Relaxed point defects in MgSi2B12 (Pnma)

Each is one defect in a periodic cell, named by the atoms that it adds and removes. Nearby atoms may have rearranged, and its site needn't be the most stable one. Unless it was free, the lattice is the bulk crystal's, which may come from another functional.

Si in place of one Mg atom (B96Mg7Si17, charge +1, atomic moments summing to 0.6 μB), loosely relaxed in r2SCAN:
120
Lattice="0 6.1125 -8.3769 0 -6.1125 -8.3769 -11.0027 0 0" pbc="T T T"
B -7.404 -0.108 -16.496
B -1.858 0.089 -16.49
B -8.722 -0.586 -15.378
B -3.16 0.55 -15.368
B -3.207 -0.564 -13.97
B -8.67 0.561 -13.969
B -7.12 1.528 -13.877
Mg -4.709 1.525 -13.906
B -1.684 -1.536 -13.824
Si -6.394 -1.534 -13.673
Si -0.922 1.527 -13.422
B -4.43 -1.526 -13.052
B -9.897 1.527 -13.005
B -7.356 0.087 -12.854
B -1.894 -0.115 -12.836
B -9.103 -3.165 -12.301
B -3.638 -2.964 -12.296
B -3.635 -0.086 -12.299
B -9.107 0.097 -12.318
B -9.106 2.958 -12.316
B -3.634 3.142 -12.301
B -1.108 -1.531 -12.114
B -6.567 1.527 -12.104
Si -10.079 -1.533 -11.719
Si -4.602 1.528 -11.465
B -3.874 -1.524 -11.278
B -9.307 1.528 -11.307
B -7.79 -3.619 -11.164
B -2.342 -2.499 -11.18
Mg -6.267 -1.561 -11.233
B -2.34 -0.549 -11.181
B -7.788 0.554 -11.187
B -7.79 2.501 -11.185
B -2.339 3.606 -11.184
B -2.294 -3.618 -9.786
B -7.843 -2.499 -9.774
B -7.843 -0.559 -9.779
B -2.292 0.563 -9.779
B -2.291 2.493 -9.777
B -7.843 3.612 -9.779
B -9.383 -1.523 -9.682
Mg -0.792 -1.516 -9.713
B -9.382 4.576 -9.682
Mg -0.789 4.565 -9.716
B -3.817 -4.586 -9.634
B -3.815 1.528 -9.632
Si -10.11 1.527 -9.485
Si -10.119 -4.588 -9.393
Si -4.567 -1.527 -9.229
Si -4.57 4.581 -9.233
B -1.082 -4.586 -8.872
B -1.067 1.528 -8.863
B -6.608 -1.529 -8.838
B -6.608 4.583 -8.836
B -9.141 -0.087 -8.661
B -9.141 3.142 -8.661
B -3.597 -3.161 -8.639
B -9.138 -2.947 -8.649
B -3.6 0.105 -8.637
B -3.6 2.952 -8.636
B -1.859 -3.148 -8.113
B -7.404 -2.95 -8.121
B -7.403 -0.099 -8.127
B -1.862 0.092 -8.106
B -1.862 2.966 -8.105
B -7.402 3.154 -8.127
B -4.392 -4.586 -7.927
B -9.94 -1.51 -7.906
B -4.392 1.529 -7.922
B -9.939 4.567 -7.905
Si -6.427 -4.585 -7.535
Si -6.427 1.527 -7.524
Si -0.896 -1.528 -7.279
Si -0.893 4.586 -7.274
B -1.614 -4.586 -7.129
B -7.183 -1.517 -7.126
B -1.621 1.529 -7.086
B -7.183 4.573 -7.125
B -3.158 -3.607 -6.99
B -8.722 -2.469 -7.004
B -8.712 -0.547 -6.983
B -3.157 0.556 -6.99
Mg -10.233 1.533 -7.04
B -3.156 2.503 -6.989
B -8.713 3.603 -6.984
Si -10.095 -4.562 -6.93
B -8.668 -3.622 -5.587
B -3.207 -2.495 -5.595
B -3.21 -0.561 -5.59
B -8.663 0.558 -5.577
B -8.663 2.493 -5.576
B -3.209 3.615 -5.591
B -7.123 1.526 -5.477
Mg -4.712 1.525 -5.524
B -1.685 -1.522 -5.449
Si -6.393 -1.526 -5.3
Si -0.932 1.527 -5.04
B -4.43 -1.532 -4.676
B -9.899 1.526 -4.635
B -7.355 -3.143 -4.475
B -1.894 -2.943 -4.461
B -7.366 0.09 -4.461
B -7.366 2.963 -4.46
B -1.902 -0.102 -4.449
B -1.902 3.157 -4.449
B -3.638 -0.093 -3.918
B -9.103 0.105 -3.925
B -1.108 -1.526 -3.739
B -6.567 1.526 -3.707
Si -10.082 -1.525 -3.337
Si -4.604 1.528 -3.088
Mg -6.265 -1.491 -2.853
B -3.873 -1.534 -2.902
B -9.306 1.527 -2.92
B -2.342 -0.557 -2.803
B -7.79 0.56 -2.789
B -7.842 -0.561 -1.395
B -2.295 0.558 -1.41
B -9.137 -0.111 -0.271
B -3.597 0.101 -0.263

Si in place of one Mg atom (B96Mg7Si17, charge -1, atomic moments summing to 0.5 μB), loosely relaxed in r2SCAN:
120
Lattice="0 6.1125 -8.3769 0 -6.1125 -8.3769 -11.0027 0 0" pbc="T T T"
B -7.378 -0.127 -16.511
B -1.883 0.121 -16.475
B -8.654 -0.62 -15.384
B -3.18 0.569 -15.357
Si -10.558 0.911 -15.199
B -3.215 -0.552 -13.953
B -8.651 0.544 -14
B -7.135 1.529 -13.89
Mg -4.747 1.531 -13.905
B -1.689 -1.52 -13.812
Si -6.388 -1.536 -13.682
Si -0.959 1.541 -13.395
B -9.885 1.526 -13.058
B -4.432 -1.523 -13.037
B -7.356 0.083 -12.865
B -1.907 -0.099 -12.806
B -9.101 -3.173 -12.307
B -3.637 -2.958 -12.286
B -3.637 -0.085 -12.28
B -9.096 0.096 -12.339
B -9.096 2.947 -12.344
B -3.637 3.161 -12.285
B -1.106 -1.522 -12.105
B -6.565 1.522 -12.105
Si -10.064 -1.53 -11.724
Si -4.603 1.535 -11.458
B -3.878 -1.522 -11.266
B -9.316 1.521 -11.342
B -7.795 -3.625 -11.17
B -2.342 -2.492 -11.17
Mg -6.287 -1.536 -11.24
B -2.339 -0.553 -11.16
B -7.784 0.557 -11.196
B -7.78 2.481 -11.199
B -2.337 3.628 -11.166
B -2.302 -3.611 -9.769
B -7.837 -2.493 -9.78
B -7.831 -0.545 -9.785
B -2.28 0.563 -9.765
B -2.276 2.509 -9.765
B -7.807 3.575 -9.793
Mg -0.75 -1.582 -9.706
B -9.359 -1.525 -9.686
B -9.344 4.551 -9.695
Mg -0.756 4.617 -9.692
B -3.838 -4.567 -9.623
B -3.799 1.538 -9.625
Si -10.095 1.522 -9.502
Si -10.08 -4.586 -9.324
Si -4.573 -1.512 -9.236
Si -4.558 4.588 -9.238
B -1.083 -4.562 -8.851
B -1.055 1.54 -8.856
B -6.581 4.559 -8.86
B -6.601 -1.522 -8.849
B -9.124 -2.957 -8.657
B -9.132 -0.092 -8.668
B -9.104 3.118 -8.685
B -3.616 -3.144 -8.635
B -3.589 0.114 -8.63
B -3.584 2.964 -8.631
B -1.881 -3.128 -8.092
B -7.403 -2.946 -8.131
B -7.386 -0.099 -8.139
B -1.844 0.099 -8.096
B -1.841 2.994 -8.097
B -7.366 3.133 -8.147
B -4.418 -4.571 -7.926
B -9.919 -1.533 -7.908
B -4.375 1.538 -7.918
B -9.888 4.544 -7.933
Si -6.441 -4.585 -7.544
Si -6.41 1.516 -7.533
Si -0.879 -1.533 -7.268
B -7.141 4.548 -7.152
Si -0.831 4.671 -7.24
B -1.678 -4.542 -7.074
B -7.178 -1.519 -7.145
Mg -10.207 1.519 -7.057
B -1.609 1.548 -7.084
B -3.194 -3.584 -6.983
B -8.702 -2.486 -6.992
B -8.696 -0.558 -6.996
B -3.143 0.572 -6.983
B -3.141 2.52 -6.984
B -8.681 3.594 -7.002
B -8.677 -3.604 -5.636
B -3.217 -2.478 -5.578
B -3.205 -0.546 -5.576
B -8.653 0.552 -5.587
B -8.649 2.487 -5.586
B -3.206 3.626 -5.579
B -7.117 1.52 -5.485
Mg -4.713 1.542 -5.523
B -1.685 -1.515 -5.437
Si -6.396 -1.53 -5.309
Si -0.916 1.538 -5.044
B -4.432 -1.513 -4.662
B -9.887 1.523 -4.641
B -7.358 -3.155 -4.488
B -7.362 0.084 -4.469
B -7.361 2.957 -4.467
B -1.906 -2.93 -4.434
B -1.894 -0.089 -4.439
B -1.897 3.167 -4.443
B -3.634 -0.077 -3.906
B -9.098 0.103 -3.931
B -1.103 -1.514 -3.725
B -6.569 1.522 -3.714
Si -10.064 -1.536 -3.342
Si -4.608 1.536 -3.083
Mg -6.271 -1.546 -2.871
B -3.871 -1.514 -2.89
B -9.329 1.517 -2.901
B -2.338 -0.539 -2.788
B -7.789 0.554 -2.798
B -7.818 -0.586 -1.411
B -2.305 0.584 -1.392
B -9.096 -0.133 -0.296
B -3.614 0.12 -0.258

Si in place of one B atom (B95Mg8Si17, charge +1), loosely relaxed in r2SCAN:
120
Lattice="0 6.1125 -8.3769 0 -6.1125 -8.3769 -11.0027 0 0" pbc="T T T"
B -7.417 -0.147 -16.526
B -1.871 0.073 -16.467
B -8.744 -0.753 -15.523
B -3.181 0.527 -15.357
Si -8.758 0.459 -14.088
B -3.219 -0.587 -13.956
Mg -4.701 1.513 -13.888
B -1.686 -1.55 -13.812
B -7.081 1.558 -13.844
Si -6.401 -1.547 -13.675
Si -0.991 1.509 -13.385
B -4.438 -1.547 -13.045
B -9.977 1.584 -12.964
B -1.917 -0.134 -12.81
B -7.315 0.082 -12.783
B -9.108 -3.167 -12.313
B -3.646 -2.983 -12.285
B -3.65 -0.108 -12.284
B -9.109 2.967 -12.303
B -3.653 3.141 -12.279
B -9.147 0.103 -12.209
B -1.119 -1.548 -12.099
B -6.564 1.531 -12.08
Si -10.092 -1.559 -11.689
Si -4.608 1.52 -11.447
B -3.887 -1.545 -11.267
B -9.327 1.544 -11.295
B -7.802 -3.629 -11.17
B -2.353 -2.519 -11.167
Mg -6.27 -1.6 -11.23
B -2.355 -0.574 -11.165
B -7.792 0.557 -11.153
B -7.787 2.487 -11.176
B -2.352 3.605 -11.163
B -2.298 -3.635 -9.76
B -7.844 -2.512 -9.77
B -7.843 -0.565 -9.765
B -2.298 0.546 -9.772
B -2.296 2.484 -9.766
B -7.829 3.58 -9.8
Mg -0.799 -1.56 -9.712
B -9.38 -1.544 -9.666
B -9.375 4.53 -9.726
Mg -0.783 4.577 -9.712
B -3.822 -4.601 -9.622
B -3.818 1.514 -9.622
Si -10.12 1.502 -9.492
Si -10.101 -4.632 -9.425
Si -4.575 -1.54 -9.227
Si -4.573 4.565 -9.232
B -1.074 1.518 -8.854
B -6.604 4.55 -8.86
B -1.076 -4.604 -8.838
B -6.606 -1.536 -8.835
B -9.114 -2.975 -8.652
B -9.144 -0.099 -8.657
B -9.132 3.091 -8.7
B -3.62 -3.176 -8.627
B -3.608 0.089 -8.63
B -3.607 2.936 -8.628
B -7.387 3.114 -8.161
B -1.883 -3.166 -8.081
B -7.394 -2.958 -8.115
B -7.398 -0.108 -8.126
B -1.877 0.094 -8.104
B -1.874 2.954 -8.095
B -9.962 4.502 -7.985
B -4.409 -4.608 -7.918
B -9.93 -1.525 -7.893
B -4.397 1.512 -7.916
Si -6.44 -4.604 -7.528
Si -6.42 1.507 -7.528
Si -0.931 -1.499 -7.263
Si -0.901 4.564 -7.281
B -7.183 4.529 -7.157
B -1.673 -4.614 -7.059
B -7.168 -1.518 -7.128
B -1.632 1.518 -7.076
Mg -10.555 -3.795 -7.006
B -3.186 -3.621 -6.977
B -8.674 -2.441 -6.978
B -8.703 -0.549 -6.984
B -3.168 0.543 -6.98
Mg -10.242 1.539 -7.039
B -3.167 2.486 -6.98
B -8.711 3.55 -7.035
B -8.672 -3.552 -5.58
B -3.229 -2.505 -5.575
B -3.222 -0.569 -5.575
B -8.668 0.556 -5.583
B -8.669 2.48 -5.591
B -3.214 3.598 -5.58
B -7.13 1.523 -5.487
Mg -4.727 1.515 -5.518
B -1.706 -1.541 -5.423
Si -6.399 -1.523 -5.293
Si -0.934 1.513 -5.036
B -4.442 -1.532 -4.658
B -9.905 1.522 -4.643
B -7.364 -3.137 -4.463
B -7.374 0.089 -4.47
B -7.379 2.958 -4.468
B -1.928 -2.962 -4.431
B -1.908 -0.113 -4.436
B -1.908 3.14 -4.437
B -3.645 -0.098 -3.904
B -9.114 0.103 -3.934
B -1.118 -1.54 -3.726
B -6.577 1.521 -3.711
Si -10.084 -1.528 -3.342
Si -4.613 1.517 -3.075
Mg -6.264 -1.496 -2.862
B -3.882 -1.535 -2.885
B -9.33 1.526 -2.92
B -2.349 -0.563 -2.788
B -7.801 0.549 -2.803
B -7.845 -0.595 -1.424
B -2.296 0.549 -1.388
B -9.155 -0.153 -0.337
B -3.607 0.084 -0.253

Si in place of one B atom (B95Mg8Si17, charge -3), loosely relaxed in r2SCAN:
120
Lattice="0 6.1125 -8.3769 0 -6.1125 -8.3769 -11.0027 0 0" pbc="T T T"
B -7.435 -0.132 -16.493
B -1.851 0.111 -16.454
B -8.729 -0.752 -15.476
B -3.164 0.571 -15.347
Si -9.914 -0.429 -13.987
B -3.241 -0.553 -13.949
Mg -4.767 1.538 -13.885
B -1.757 -1.542 -13.819
B -7.119 1.529 -13.831
Si -6.443 -1.501 -13.678
Si -0.915 1.551 -13.418
B -9.881 1.569 -13.054
B -4.474 -1.517 -13.03
B -1.917 -0.099 -12.818
B -7.363 0.118 -12.848
B -9.096 -3.153 -12.325
B -3.671 -2.96 -12.277
B -3.649 -0.081 -12.277
B -9.06 0.138 -12.259
B -9.063 2.978 -12.307
B -3.645 3.165 -12.269
B -1.138 -1.526 -12.109
B -6.541 1.532 -12.073
Si -10.079 -1.508 -11.827
Si -4.606 1.543 -11.44
B -3.91 -1.524 -11.266
Mg -6.328 -1.406 -11.255
B -9.322 1.553 -11.343
B -7.796 -3.608 -11.178
B -2.366 -2.489 -11.162
B -2.355 -0.559 -11.164
B -7.78 0.556 -11.178
B -7.742 2.505 -11.19
B -2.342 3.625 -11.159
B -2.304 -3.608 -9.757
B -7.858 -2.494 -9.77
B -7.88 -0.564 -9.769
B -2.286 0.557 -9.76
B -2.285 2.503 -9.752
B -7.803 3.578 -9.806
Mg -0.736 -1.548 -9.742
B -9.358 4.528 -9.738
Mg -0.766 4.568 -9.664
B -3.826 -4.584 -9.613
B -9.421 -1.557 -9.638
B -3.801 1.527 -9.621
Si -10.102 -4.599 -9.457
Si -10.099 1.495 -9.519
Si -4.587 -1.524 -9.237
Si -4.567 4.588 -9.225
B -1.07 -4.567 -8.838
B -6.623 -1.527 -8.847
B -1.062 1.54 -8.845
B -6.597 4.564 -8.848
B -9.103 3.075 -8.731
B -3.623 -3.159 -8.625
B -9.126 -2.969 -8.62
B -9.16 -0.109 -8.647
B -3.594 0.1 -8.627
B -3.598 2.952 -8.623
B -7.37 3.112 -8.179
B -1.88 -3.134 -8.087
B -7.397 -2.956 -8.117
B -7.407 -0.112 -8.132
B -1.849 0.098 -8.09
B -1.857 2.995 -8.084
B -9.92 4.478 -8.043
B -4.418 -4.587 -7.913
B -9.917 -1.541 -7.856
B -4.384 1.521 -7.916
Si -6.477 -4.604 -7.474
Si -6.417 1.503 -7.541
Si -0.894 -1.528 -7.259
B -7.178 4.526 -7.163
Si -0.831 4.648 -7.2
B -1.62 -4.555 -7.057
B -7.169 -1.521 -7.13
Mg -10.214 1.533 -7.065
B -1.625 1.545 -7.077
B -8.697 3.544 -7.065
Mg -10.126 -4.491 -6.984
B -3.18 -3.604 -6.973
B -8.7 -0.562 -6.975
B -3.154 0.562 -6.976
B -3.162 2.506 -6.978
B -8.673 -2.458 -6.934
B -8.624 -3.559 -5.558
B -3.222 -2.486 -5.563
B -3.21 -0.551 -5.564
B -8.654 0.547 -5.581
B -8.658 2.476 -5.604
B -3.257 3.611 -5.564
B -7.13 1.52 -5.491
Mg -4.739 1.549 -5.517
B -1.698 -1.529 -5.424
Si -6.395 -1.519 -5.294
Si -0.929 1.538 -5.043
B -9.891 1.53 -4.653
B -4.434 -1.505 -4.648
B -7.337 -3.131 -4.474
B -7.362 0.086 -4.467
B -7.368 2.968 -4.482
B -1.923 -2.953 -4.426
B -1.891 -0.099 -4.432
B -1.925 3.164 -4.44
B -3.631 -0.075 -3.895
B -9.108 0.109 -3.931
B -1.105 -1.528 -3.719
B -6.577 1.53 -3.714
Si -10.062 -1.536 -3.342
Si -4.619 1.533 -3.068
Mg -6.27 -1.62 -2.867
B -3.868 -1.508 -2.877
B -9.31 1.537 -2.935
B -2.331 -0.544 -2.779
B -7.785 0.552 -2.803
B -7.831 -0.582 -1.418
B -2.289 0.569 -1.373
B -9.144 -0.155 -0.319
B -3.598 0.111 -0.242

Si in place of one B atom (B95Mg8Si17, charge -2, atomic moments summing to 0.5 μB), loosely relaxed in r2SCAN:
120
Lattice="0 6.1125 -8.3769 0 -6.1125 -8.3769 -11.0027 0 0" pbc="T T T"
B -7.426 -0.131 -16.492
B -1.852 0.103 -16.452
B -8.728 -0.746 -15.473
B -3.167 0.566 -15.346
Si -9.868 -0.368 -13.968
B -3.24 -0.557 -13.948
Mg -4.76 1.548 -13.885
B -1.752 -1.545 -13.818
B -7.11 1.539 -13.83
Si -6.442 -1.501 -13.677
Si -0.922 1.539 -13.404
B -4.472 -1.521 -13.03
B -9.88 1.576 -13.045
B -7.366 0.12 -12.854
B -1.921 -0.105 -12.814
B -9.099 -3.152 -12.322
B -3.67 -2.963 -12.276
B -3.652 -0.084 -12.277
B -9.052 0.143 -12.254
B -9.065 2.978 -12.312
B -3.643 3.16 -12.271
B -1.141 -1.53 -12.104
B -6.539 1.541 -12.083
Si -10.092 -1.515 -11.759
Si -4.606 1.543 -11.44
B -3.907 -1.527 -11.264
Mg -6.309 -1.418 -11.256
B -9.325 1.55 -11.337
B -7.793 -3.608 -11.181
B -2.366 -2.494 -11.162
B -2.358 -0.56 -11.164
B -7.759 0.562 -11.18
B -7.753 2.503 -11.187
B -2.341 3.62 -11.16
B -2.301 -3.613 -9.757
B -7.845 -2.498 -9.775
B -7.86 -0.558 -9.771
B -2.289 0.555 -9.76
B -2.289 2.499 -9.754
B -7.81 3.582 -9.805
B -9.396 -1.546 -9.654
Mg -0.767 -1.542 -9.721
B -9.359 4.531 -9.735
Mg -0.766 4.566 -9.674
B -3.82 -4.589 -9.615
B -3.807 1.524 -9.619
Si -10.103 -4.607 -9.468
Si -10.102 1.5 -9.512
Si -4.582 -1.528 -9.233
Si -4.57 4.585 -9.229
B -6.599 4.568 -8.851
B -1.069 -4.574 -8.838
B -6.614 -1.53 -8.844
B -1.065 1.535 -8.847
B -9.149 -0.103 -8.657
B -9.108 3.079 -8.729
B -3.62 -3.163 -8.624
B -9.122 -2.969 -8.64
B -3.597 0.097 -8.625
B -3.602 2.948 -8.623
B -7.372 3.117 -8.173
B -1.878 -3.14 -8.087
B -7.394 -2.956 -8.121
B -7.401 -0.11 -8.131
B -1.854 0.095 -8.09
B -1.863 2.986 -8.087
B -9.925 4.478 -8.032
B -4.416 -4.591 -7.914
B -9.923 -1.537 -7.879
B -4.387 1.519 -7.913
Si -6.469 -4.604 -7.469
Si -6.42 1.507 -7.54
Si -0.895 -1.528 -7.26
B -7.178 4.533 -7.16
Si -0.849 4.62 -7.215
B -1.623 -4.565 -7.057
B -7.173 -1.522 -7.132
Mg -10.221 1.535 -7.066
B -1.626 1.539 -7.076
B -8.698 3.545 -7.065
Mg -10.172 -4.416 -6.994
B -3.175 -3.609 -6.972
B -8.681 -2.461 -6.953
B -8.704 -0.556 -6.986
B -3.156 0.558 -6.974
B -3.163 2.502 -6.976
B -8.63 -3.565 -5.562
B -3.218 -2.491 -5.565
B -3.208 -0.555 -5.566
B -8.66 0.552 -5.585
B -8.66 2.481 -5.603
B -3.254 3.608 -5.564
B -7.129 1.525 -5.492
Mg -4.733 1.542 -5.512
B -1.694 -1.532 -5.423
Si -6.395 -1.518 -5.296
Si -0.931 1.534 -5.039
B -4.434 -1.511 -4.652
B -9.894 1.531 -4.653
B -7.336 -3.132 -4.473
B -7.364 0.09 -4.472
B -7.368 2.971 -4.482
B -1.918 -2.956 -4.426
B -1.892 -0.102 -4.432
B -1.924 3.16 -4.438
B -3.631 -0.08 -3.897
B -9.108 0.108 -3.936
B -1.104 -1.531 -3.72
B -6.577 1.531 -3.716
Si -10.065 -1.535 -3.344
Si -4.617 1.528 -3.074
Mg -6.269 -1.606 -2.865
B -3.869 -1.513 -2.879
B -9.311 1.536 -2.938
B -2.332 -0.549 -2.78
B -7.789 0.555 -2.805
B -7.835 -0.574 -1.412
B -2.288 0.564 -1.375
B -9.151 -0.152 -0.312
B -3.597 0.104 -0.24

B in place of one Mg atom (B97Mg7Si16, charge +1), loosely relaxed in r2SCAN:
120
Lattice="0 6.1125 -8.3769 0 -6.1125 -8.3769 -11.0027 0 0" pbc="T T T"
B -7.425 -0.107 -16.491
B -1.835 0.084 -16.502
B -8.754 -0.595 -15.397
B -3.13 0.547 -15.364
B -10.174 1.522 -14.527
B -3.195 -0.568 -13.974
B -8.739 0.557 -13.985
B -7.158 1.525 -13.897
Mg -4.725 1.521 -13.919
B -1.676 -1.546 -13.832
Si -6.403 -1.528 -13.676
Si -0.936 1.527 -13.436
B -4.429 -1.521 -13.056
B -7.379 0.084 -12.865
B -9.882 1.524 -12.889
B -1.883 -0.132 -12.84
B -9.096 -3.172 -12.301
B -3.637 -2.964 -12.299
B -3.626 -0.088 -12.304
B -9.088 0.08 -12.271
B -9.088 2.97 -12.271
B -3.627 3.138 -12.305
B -1.101 -1.54 -12.117
B -6.579 1.525 -12.131
Si -10.076 -1.547 -11.708
Si -4.6 1.526 -11.482
B -3.868 -1.524 -11.28
B -9.281 1.525 -11.253
B -7.795 -3.626 -11.159
B -2.34 -2.502 -11.185
Mg -6.26 -1.632 -11.219
B -2.331 -0.554 -11.179
B -7.769 0.546 -11.179
B -7.77 2.505 -11.178
B -2.332 3.607 -11.18
B -2.286 -3.624 -9.791
B -7.849 -2.5 -9.767
B -7.825 -0.562 -9.773
B -2.285 0.557 -9.781
B -2.284 2.491 -9.78
B -7.827 3.612 -9.775
Mg -0.769 -1.571 -9.713
B -9.368 -1.52 -9.684
B -9.369 4.569 -9.684
Mg -0.771 4.614 -9.713
B -3.806 -4.587 -9.628
B -3.813 1.525 -9.638
Si -10.107 1.524 -9.468
Si -10.099 -4.586 -9.37
Si -4.565 -1.529 -9.222
Si -4.564 4.578 -9.221
B -1.049 -4.588 -8.899
B -1.066 1.525 -8.862
B -6.607 -1.536 -8.826
B -6.607 4.587 -8.826
B -9.151 -2.959 -8.664
B -9.134 -0.09 -8.659
B -9.134 3.139 -8.661
B -3.58 -3.163 -8.638
B -3.597 0.102 -8.641
B -3.596 2.946 -8.64
B -1.834 -3.146 -8.125
B -7.424 -2.954 -8.115
B -7.398 -0.103 -8.124
B -1.858 0.086 -8.11
B -1.858 2.964 -8.109
B -7.398 3.154 -8.125
B -4.374 -4.587 -7.917
B -9.94 -1.518 -7.919
B -4.391 1.525 -7.927
B -9.941 4.568 -7.919
Si -6.45 -4.587 -7.532
Si -6.425 1.526 -7.521
Si -0.884 -1.524 -7.28
Si -0.884 4.576 -7.283
B -1.559 -4.588 -7.194
B -7.194 -1.521 -7.121
B -1.62 1.525 -7.089
B -7.194 4.572 -7.121
B -3.128 -3.607 -6.985
B -8.753 -2.466 -7.022
B -8.715 -0.554 -6.98
B -3.154 0.554 -6.995
Mg -10.226 1.528 -7.026
B -3.153 2.497 -6.993
B -8.717 3.605 -6.983
B -8.74 -3.623 -5.607
B -3.194 -2.497 -5.598
B -3.21 -0.564 -5.594
B -8.659 0.558 -5.576
B -8.66 2.49 -5.575
B -3.208 3.612 -5.596
B -1.677 -1.516 -5.454
B -7.118 1.525 -5.478
Mg -4.712 1.521 -5.53
Si -6.404 -1.535 -5.298
Si -0.926 1.525 -5.04
B -4.429 -1.542 -4.68
B -9.896 1.525 -4.629
B -7.38 -3.147 -4.488
B -1.883 -2.931 -4.462
B -1.902 -0.102 -4.452
B -7.367 0.091 -4.458
B -7.367 2.959 -4.457
B -1.901 3.152 -4.454
B -3.639 -0.099 -3.921
B -9.096 0.11 -3.924
B -1.102 -1.522 -3.74
B -6.566 1.526 -3.702
Si -10.078 -1.515 -3.331
Si -4.602 1.525 -3.079
B -3.87 -1.539 -2.903
B -9.333 1.525 -2.888
Mg -6.26 -1.423 -2.842
B -2.342 -0.559 -2.806
B -7.795 0.566 -2.784
B -7.85 -0.564 -1.389
B -2.287 0.561 -1.416
B -9.152 -0.103 -0.286
B -3.582 0.1 -0.262

B in place of one Mg atom (B97Mg7Si16, charge -1), loosely relaxed in r2SCAN:
120
Lattice="0 6.1125 -8.3769 0 -6.1125 -8.3769 -11.0027 0 0" pbc="T T T"
B -7.411 -0.117 -16.5
B -1.874 0.103 -16.468
B -8.721 -0.582 -15.382
B -3.19 0.561 -15.365
B -3.212 -0.56 -13.96
B -8.672 0.545 -13.99
B -7.132 1.525 -13.887
Mg -4.735 1.522 -13.909
B -1.687 -1.531 -13.821
Si -6.398 -1.535 -13.674
Si -0.926 1.525 -13.517
B -4.431 -1.526 -13.043
B -9.885 1.524 -13.022
B -1.883 -0.104 -12.824
B -7.357 0.088 -12.849
B -9.104 -3.174 -12.294
B -3.64 -2.966 -12.291
B -3.625 -0.09 -12.288
B -9.092 0.098 -12.323
B -9.092 2.952 -12.322
B -3.625 3.14 -12.289
B -1.106 -1.532 -12.108
B -6.561 1.524 -12.101
Si -10.069 -1.531 -11.718
Si -4.594 1.526 -11.461
B -3.872 -1.526 -11.271
B -9.303 1.524 -11.31
B -7.803 -3.625 -11.159
B -2.347 -2.506 -11.174
Mg -6.276 -1.572 -11.227
B -2.328 -0.558 -11.166
B -7.774 0.565 -11.18
B -7.776 2.485 -11.179
B -2.326 3.609 -11.167
B -2.305 -3.638 -9.77
B -7.839 -2.484 -9.774
B -7.826 -0.54 -9.775
B -2.276 0.551 -9.769
B -2.275 2.498 -9.768
B -7.829 3.59 -9.777
Mg -0.745 -1.674 -9.708
B -9.357 -1.514 -9.685
B -9.358 4.563 -9.686
Mg -0.744 4.728 -9.708
B -3.837 -4.587 -9.627
B -3.799 1.525 -9.628
Si -10.109 1.524 -9.489
Si -10.103 -4.583 -9.272
Si -4.567 -1.525 -9.229
Si -4.567 4.574 -9.228
B -1.062 1.525 -8.851
B -1.079 -4.589 -8.844
B -6.602 -1.522 -8.837
B -6.602 4.572 -8.838
B -9.13 -2.948 -8.668
B -9.134 -0.086 -8.66
B -9.135 3.135 -8.661
B -3.613 -3.163 -8.631
B -3.591 0.101 -8.634
B -3.59 2.948 -8.633
B -1.872 -3.165 -8.091
B -7.41 -2.945 -8.124
B -7.392 -0.095 -8.127
B -1.851 0.082 -8.099
B -1.851 2.968 -8.099
B -7.393 3.146 -8.127
B -4.424 -4.587 -7.933
B -9.928 -1.525 -7.91
B -4.384 1.525 -7.92
B -9.928 4.575 -7.91
Si -6.449 -4.588 -7.546
Si -6.42 1.526 -7.52
Si -0.888 -1.542 -7.273
Si -0.89 4.595 -7.276
B -1.65 -4.588 -7.084
B -7.182 -1.514 -7.129
B -1.618 1.525 -7.081
B -7.183 4.565 -7.129
B -3.188 -3.621 -6.987
B -8.72 -2.478 -7.007
B -8.704 -0.554 -6.984
B -3.152 0.552 -6.986
Mg -10.218 1.526 -7.04
B -3.151 2.499 -6.985
B -8.706 3.604 -6.985
B -10.078 -4.583 -6.553
B -8.673 -3.61 -5.614
B -3.211 -2.504 -5.584
B -3.211 -0.567 -5.583
B -8.659 0.557 -5.575
B -8.661 2.49 -5.573
B -3.21 3.616 -5.585
B -7.123 1.525 -5.476
Mg -4.715 1.522 -5.524
B -1.687 -1.531 -5.444
Si -6.398 -1.529 -5.297
Si -0.926 1.525 -5.037
B -4.431 -1.537 -4.666
B -9.895 1.524 -4.626
B -7.356 -3.152 -4.471
B -7.369 0.09 -4.457
B -7.37 2.959 -4.455
B -1.882 -2.959 -4.448
B -1.902 -0.107 -4.446
B -1.902 3.157 -4.447
B -3.64 -0.096 -3.913
B -9.103 0.11 -3.919
B -1.105 -1.531 -3.731
B -6.574 1.525 -3.702
Si -10.068 -1.531 -3.342
Si -4.61 1.526 -3.082
Mg -6.275 -1.487 -2.851
B -3.872 -1.537 -2.894
B -9.351 1.524 -2.867
B -2.348 -0.555 -2.796
B -7.802 0.563 -2.784
B -7.839 -0.581 -1.395
B -2.308 0.575 -1.395
B -9.132 -0.115 -0.29
B -3.614 0.102 -0.255
